Relaxed structures: Ta2Rh2In

Films of Ta2Rh2In were cut with (001) or (101) faces. Each has the bulk's composition, and bare surfaces. Indices refer to the conventional cell of the ordered crystal (I4/mmm). The in-plane lattice was held at the bulk's, and all atoms relaxed.

Ta2Rh2In (I4/mmm), relaxed in PBEsol:
{"group": "I4/mmm", "cell": {"a": 3.144, "c": 16.787}, "sites": [["In", "2a", 0, 0, 0], ["Rh", "4e", 0, 0, 0.3903], ["Ta", "4e", 0, 0, 0.1966]]}

The (001) surface of Ta2Rh2In (I4/mmm), 8.4 Å film, relaxed in r2SCAN:
5
Lattice="3.1362 0 0 0 3.1362 0 0 0 19.592" pbc="T T F"
Ta 1.568 1.568 6.521
Rh 0 0 7.857
In 1.568 1.568 9.796
Rh 0 0 11.735
Ta 1.568 1.568 13.071

The (001) surface of Ta2Rh2In (I4/mmm), 8.4 Å film, relaxed in PBEsol:
5
Lattice="3.1439 0 0 0 3.1439 0 0 0 19.592" pbc="T T F"
Ta 1.572 1.572 6.588
Rh 0 0 7.91
In 1.572 1.572 9.796
Rh 0 0 11.682
Ta 1.572 1.572 13.004

The (101) surface of Ta2Rh2In (I4/mmm), 9.3 Å film, relaxed in r2SCAN:
15
Lattice="3.1362 0 0 -1.5681 8.7197 0 0 0 21.5974" pbc="T T F"
Rh 1.568 1.311 6.611
Ta 1.568 3.939 6.896
In 1.568 7.807 7.501
Rh 0 5.539 8.319
Ta 0 2.261 8.394
Rh 1.568 0.888 10.016
Ta 1.568 4.12 9.976
In 1.568 7.534 10.799
Ta 0 2.228 11.621
Rh 0 5.46 11.581
Ta 1.568 4.087 13.204
Rh 1.568 0.808 13.278
In 1.568 7.26 14.097
Ta 0 2.409 14.702
Rh 0 5.036 14.987

The (101) surface of Ta2Rh2In (I4/mmm), 9.3 Å film, relaxed in PBEsol:
15
Lattice="3.1439 0 0 -1.5719 8.5398 0 0 0 21.5974" pbc="T T F"
Rh 1.572 1.383 6.623
Ta 1.572 4.034 6.94
In 1.572 7.758 7.555
Ta 0 2.327 8.377
Rh 0 5.53 8.42
Rh 1.572 0.873 9.923
Ta 1.572 4.077 10.023
In 1.572 7.378 10.799
Ta 0 2.139 11.574
Rh 0 5.343 11.674
Rh 1.572 0.686 13.177
Ta 1.572 3.889 13.22
In 1.572 6.998 14.042
Ta 0 2.182 14.657
Rh 0 4.834 14.974
